Relaxed structures: R-3m MgCN2(11-20) on P63mc InN(10-10)

3 cells of MgCN2(11-20) on 4 of InN(10-10), with [1-100] along [0001]; the film is strained by +1.9% and +0.3% in the plane and −0.8% along its normal. The learned potential PET-MAD placed the film on the substrate, for up to three pairs of terminations. DFT then relaxed up to 6 Å on each side of the interface, with the rest of the substrate held and the rest of the film rigid, and the same atoms of each slab alone.

The interface (36 C, 64 In, 36 Mg and 136 N atoms), relaxed in r2SCAN+rVV10:
272
Lattice="0 5.723 0 -14.1617 0 0 0 0 56" pbc="T T F"
N -12.393 3.538 6.794
N -8.852 3.538 6.794
N -5.312 3.538 6.794
N -1.771 3.538 6.794
In -12.393 5.551 7.083
In -8.853 5.551 7.083
In -5.313 5.551 7.083
In -1.772 5.551 7.083
In -10.621 2.881 7.725
In -7.081 2.881 7.725
In -3.541 2.881 7.725
In 0 2.881 7.725
N -10.623 0.724 7.809
N -7.083 0.724 7.809
N -3.542 0.724 7.809
N -0.002 0.724 7.809
N -10.622 3.559 9.842
N -7.081 3.559 9.842
N -3.541 3.559 9.842
N -0.001 3.559 9.842
In -10.622 5.714 9.91
In -7.082 5.714 9.91
In -3.542 5.714 9.91
In -0.001 5.714 9.91
N -12.393 0.715 10.87
N -8.852 0.715 10.87
N -5.312 0.715 10.87
N -1.772 0.715 10.87
In -12.392 2.888 10.86
In -8.851 2.888 10.86
In -5.311 2.888 10.86
In -1.771 2.888 10.86
In -12.391 0.011 12.915
In -8.851 0.011 12.915
In -5.311 0.011 12.915
In -1.77 0.011 12.915
N -12.391 3.566 12.915
N -8.851 3.566 12.915
N -5.311 3.566 12.915
N -1.77 3.566 12.915
N -10.621 0.705 13.937
N -7.081 0.705 13.937
N -3.54 0.705 13.937
N 0 0.705 13.937
In -10.621 2.872 13.937
In -7.081 2.872 13.937
In -3.54 2.872 13.937
In 0 2.872 13.937
In -10.621 0.011 15.981
In -7.081 0.011 15.981
In -3.54 0.011 15.981
In 0 0.011 15.981
N -10.621 3.566 15.981
N -7.081 3.566 15.981
N -3.54 3.566 15.981
N 0 3.566 15.981
N -12.391 0.705 17.003
N -8.851 0.705 17.003
N -5.311 0.705 17.003
N -1.77 0.705 17.003
In -12.391 2.872 17.003
In -8.851 2.872 17.003
In -5.311 2.872 17.003
In -1.77 2.872 17.003
In -12.391 0.011 19.047
In -8.851 0.011 19.047
In -5.311 0.011 19.047
In -1.77 0.011 19.047
N -12.391 3.566 19.047
N -8.851 3.566 19.047
N -5.311 3.566 19.047
N -1.77 3.566 19.047
N -10.621 0.705 20.069
N -7.081 0.705 20.069
N -3.54 0.705 20.069
N 0 0.705 20.069
In -10.621 2.872 20.069
In -7.081 2.872 20.069
In -3.54 2.872 20.069
In 0 2.872 20.069
In -10.621 0.011 22.113
In -7.081 0.011 22.113
In -3.54 0.011 22.113
In 0 0.011 22.113
N -10.621 3.566 22.113
N -7.081 3.566 22.113
N -3.54 3.566 22.113
N 0 3.566 22.113
N -12.391 0.705 23.135
N -8.851 0.705 23.135
N -5.311 0.705 23.135
N -1.77 0.705 23.135
In -12.391 2.872 23.135
In -8.851 2.872 23.135
In -5.311 2.872 23.135
In -1.77 2.872 23.135
In -12.419 0.038 25.192
In -5.29 0.019 25.21
In -1.815 0.032 25.19
N -12.401 3.588 25.171
N -8.807 3.552 25.185
N -5.311 3.573 25.168
N -1.806 3.587 25.17
In -8.801 5.72 25.171
N -10.585 0.703 26.105
In -10.615 2.856 26.111
In -0.026 2.883 26.138
N -0.051 0.73 26.162
In -7.039 2.836 26.204
In -3.562 2.881 26.2
N -7.061 0.667 26.262
N -3.548 0.713 26.295
In -10.624 0.014 28.159
N -10.581 3.577 28.178
N -3.613 3.622 28.23
N -0.036 3.681 28.184
In -0.065 0.106 28.28
N -7.048 3.476 28.28
In -7.05 5.651 28.328
In -3.513 0.069 28.414
N -12.391 0.831 28.889
In -12.406 2.849 28.942
In -8.878 2.598 29.018
In -1.804 2.933 29.068
N -8.876 0.482 29.312
In -5.306 2.772 29.307
N -5.311 0.642 29.423
N -1.724 0.844 29.422
Mg -9.485 5.161 31.036
N -8.808 3.218 31.099
N -2.113 3.384 31.312
C -3.317 3.616 31.323
N -4.533 3.83 31.284
Mg -5.547 0.16 31.442
Mg -0.872 1.23 31.385
C -7.815 2.559 31.44
N -13.696 5.356 31.499
C -12.493 5.586 31.548
N -11.297 0.104 31.611
N -6.836 1.895 31.697
N -13.921 2.489 32.818
Mg -0.764 4.392 32.912
N -1.979 0.527 33.005
C -3.174 0.777 32.989
N -4.375 1.027 32.982
C -12.712 2.696 33.022
N -6.595 4.812 33.029
Mg -5.548 2.899 33.074
C -7.796 5.057 33.105
N -8.992 5.283 33.128
N -11.538 2.896 33.242
Mg -10.451 1.109 33.254
Mg -0.775 1.675 34.593
N -9.101 2.088 34.632
N -1.916 3.552 34.597
C -3.131 3.688 34.608
N -4.351 3.829 34.623
Mg -10.264 3.911 34.627
N -13.828 5.489 34.623
Mg -5.487 0.014 34.671
N -6.658 1.906 34.71
C -7.879 1.996 34.67
C -12.618 5.62 34.709
N -11.402 0.027 34.789
N -13.791 2.727 36.202
Mg -0.766 4.626 36.243
N -1.895 0.8 36.254
N -4.34 0.949 36.253
C -3.116 0.874 36.251
Mg -10.211 0.965 36.319
C -12.566 2.789 36.265
N -11.346 2.85 36.319
Mg -5.482 2.841 36.279
N -6.61 4.735 36.269
N -9.059 4.806 36.263
C -7.837 4.771 36.266
N -6.609 1.816 37.883
N -9.044 1.901 37.886
C -7.826 1.859 37.885
Mg -0.746 1.856 37.883
N -1.889 3.724 37.883
Mg -10.188 3.764 37.883
N -4.323 3.809 37.886
C -3.106 3.767 37.885
N -11.33 5.631 37.883
N -13.764 5.717 37.886
C -12.547 5.675 37.885
Mg -5.467 5.671 37.883
Mg -10.188 0.902 39.492
N -4.323 0.948 39.495
C -3.106 0.905 39.493
N -1.889 0.862 39.492
C -12.547 2.813 39.493
N -11.33 2.77 39.492
Mg -5.467 2.81 39.492
N -13.764 2.855 39.495
C -7.826 4.721 39.493
N -6.609 4.677 39.492
Mg -0.746 4.717 39.492
N -9.044 4.763 39.495
N -6.609 1.816 41.1
N -9.044 1.901 41.104
C -7.826 1.859 41.102
Mg -0.746 1.856 41.101
N -1.889 3.724 41.1
Mg -10.188 3.764 41.101
N -4.323 3.809 41.104
C -3.106 3.767 41.102
N -11.33 5.631 41.1
N -13.764 5.717 41.104
C -12.547 5.675 41.102
Mg -5.467 5.671 41.101
Mg -10.188 0.902 42.709
N -4.323 0.948 42.712
C -3.106 0.905 42.711
N -1.889 0.862 42.709
C -12.547 2.813 42.711
N -11.33 2.77 42.709
Mg -5.467 2.81 42.709
N -13.764 2.855 42.712
C -7.826 4.721 42.711
N -6.609 4.677 42.709
Mg -0.746 4.717 42.709
N -9.044 4.763 42.712
N -6.609 1.816 44.318
N -9.044 1.901 44.321
C -7.826 1.859 44.32
Mg -0.746 1.856 44.318
N -1.889 3.724 44.318
Mg -10.188 3.764 44.318
N -4.323 3.809 44.321
C -3.106 3.767 44.32
N -11.33 5.631 44.318
N -13.764 5.717 44.321
C -12.547 5.675 44.32
Mg -5.467 5.671 44.318
Mg -10.185 0.905 45.881
N -4.334 0.936 45.941
C -3.111 0.904 45.937
N -1.887 0.872 45.937
N -13.775 2.844 45.941
C -12.552 2.812 45.937
N -11.329 2.78 45.937
Mg -5.465 2.813 45.881
C -7.831 4.72 45.937
N -6.608 4.688 45.937
Mg -0.744 4.721 45.881
N -9.055 4.751 45.941
N -13.765 0.032 47.518
N -6.614 1.78 47.52
N -9.045 1.94 47.518
C -7.829 1.858 47.524
N -1.893 3.688 47.52
N -4.324 3.848 47.518
C -3.108 3.766 47.524
N -11.334 5.596 47.52
C -12.549 5.674 47.524
Mg -0.746 1.86 47.675
Mg -10.187 3.768 47.675
Mg -5.467 5.675 47.675
Mg -10.188 0.907 48.926
Mg -5.467 2.815 48.926
Mg -0.747 4.723 48.926
N -1.907 0.66 49.177
C -3.107 0.907 49.207
N -4.309 1.151 49.176
N -11.348 2.568 49.177
C -12.548 2.815 49.207
N -13.75 3.059 49.176
N -6.628 4.475 49.177
C -7.827 4.723 49.207
N -9.029 4.967 49.176

The strained slab of R-3m MgCN2(11-20) alone (36 C, 36 Mg and 72 N atoms), relaxed in r2SCAN+rVV10:
144
Lattice="0 5.723 0 -14.1617 0 0 0 0 32" pbc="T T F"
N -13.744 0.193 7.121
N -6.619 1.609 7.119
C -7.821 1.855 7.098
N -9.023 2.101 7.121
N -1.898 3.516 7.119
C -3.101 3.762 7.098
N -4.303 4.009 7.121
N -11.34 5.424 7.119
C -12.542 5.67 7.098
Mg -0.741 1.854 7.362
Mg -10.182 3.762 7.362
Mg -5.462 5.67 7.362
Mg -10.183 0.901 8.615
Mg -5.463 2.808 8.615
Mg -0.742 4.716 8.615
N -1.884 0.834 8.771
C -3.103 0.9 8.77
N -4.322 0.967 8.775
N -11.325 2.742 8.771
C -12.544 2.808 8.77
N -13.763 2.874 8.775
N -6.605 4.65 8.771
C -7.824 4.716 8.77
N -9.042 4.782 8.775
N -6.599 1.834 10.344
N -9.051 1.873 10.347
C -7.825 1.853 10.347
N -1.879 3.741 10.344
N -4.331 3.781 10.347
C -3.105 3.761 10.347
N -11.32 5.649 10.344
N -13.772 5.688 10.347
C -12.546 5.669 10.347
Mg -0.745 1.853 10.41
Mg -10.186 3.761 10.41
Mg -5.465 5.669 10.41
Mg -10.187 0.899 11.956
N -4.331 0.911 11.985
C -3.107 0.899 11.983
N -1.883 0.886 11.981
N -13.772 2.819 11.985
C -12.548 2.807 11.983
N -11.324 2.794 11.981
Mg -5.467 2.807 11.956
N -9.051 4.727 11.985
C -7.828 4.714 11.983
N -6.604 4.702 11.981
Mg -0.746 4.714 11.956
N -6.611 1.81 13.591
N -9.046 1.896 13.594
C -7.828 1.854 13.592
Mg -0.749 1.85 13.591
N -1.891 3.718 13.591
Mg -10.19 3.758 13.591
N -4.325 3.804 13.594
C -3.108 3.762 13.592
N -11.332 5.626 13.591
N -13.767 5.711 13.594
C -12.549 5.669 13.592
Mg -5.469 5.666 13.591
Mg -10.19 0.896 15.2
N -4.325 0.942 15.203
C -3.108 0.9 15.201
N -1.891 0.857 15.199
N -13.767 2.85 15.203
C -12.549 2.808 15.201
N -11.332 2.764 15.199
Mg -5.469 2.804 15.2
C -7.828 4.715 15.201
N -6.611 4.672 15.199
Mg -0.749 4.712 15.2
N -9.046 4.757 15.203
N -6.611 1.81 16.808
N -9.046 1.896 16.811
C -7.828 1.854 16.81
Mg -0.749 1.85 16.808
N -1.891 3.718 16.808
Mg -10.19 3.758 16.808
N -4.325 3.804 16.811
C -3.108 3.762 16.81
N -11.332 5.626 16.808
N -13.767 5.711 16.811
C -12.549 5.669 16.81
Mg -5.469 5.666 16.808
Mg -10.19 0.896 18.417
N -4.325 0.942 18.42
C -3.108 0.9 18.419
N -1.891 0.857 18.417
N -13.767 2.85 18.42
C -12.549 2.808 18.419
N -11.332 2.764 18.417
Mg -5.469 2.804 18.417
C -7.828 4.715 18.419
N -6.611 4.672 18.417
Mg -0.749 4.712 18.417
N -9.046 4.757 18.42
N -6.611 1.81 20.026
N -9.046 1.896 20.029
C -7.828 1.854 20.027
Mg -0.749 1.85 20.026
N -1.891 3.718 20.026
Mg -10.19 3.758 20.026
N -4.325 3.804 20.029
C -3.108 3.762 20.027
N -11.332 5.626 20.026
N -13.767 5.711 20.029
C -12.549 5.669 20.027
Mg -5.469 5.666 20.026
Mg -10.187 0.9 21.589
N -4.337 0.93 21.649
C -3.113 0.899 21.645
N -1.889 0.867 21.645
N -13.778 2.838 21.649
C -12.554 2.806 21.645
N -11.331 2.774 21.645
Mg -5.467 2.807 21.589
N -9.057 4.746 21.649
C -7.833 4.714 21.645
N -6.61 4.682 21.645
Mg -0.746 4.715 21.589
N -13.767 0.027 23.226
N -6.616 1.775 23.227
N -9.047 1.934 23.226
C -7.831 1.853 23.232
N -1.895 3.683 23.227
N -4.326 3.842 23.226
C -3.11 3.761 23.232
N -11.336 5.59 23.227
C -12.552 5.668 23.232
Mg -0.748 1.854 23.383
Mg -10.189 3.762 23.383
Mg -5.469 5.67 23.383
Mg -10.19 0.902 24.634
Mg -5.469 2.81 24.634
Mg -0.749 4.717 24.634
N -1.909 0.654 24.885
C -3.109 0.902 24.915
N -4.311 1.146 24.884
N -11.35 2.562 24.885
C -12.55 2.81 24.915
N -13.752 3.054 24.884
N -6.63 4.47 24.885
C -7.83 4.717 24.915
N -9.031 4.961 24.884
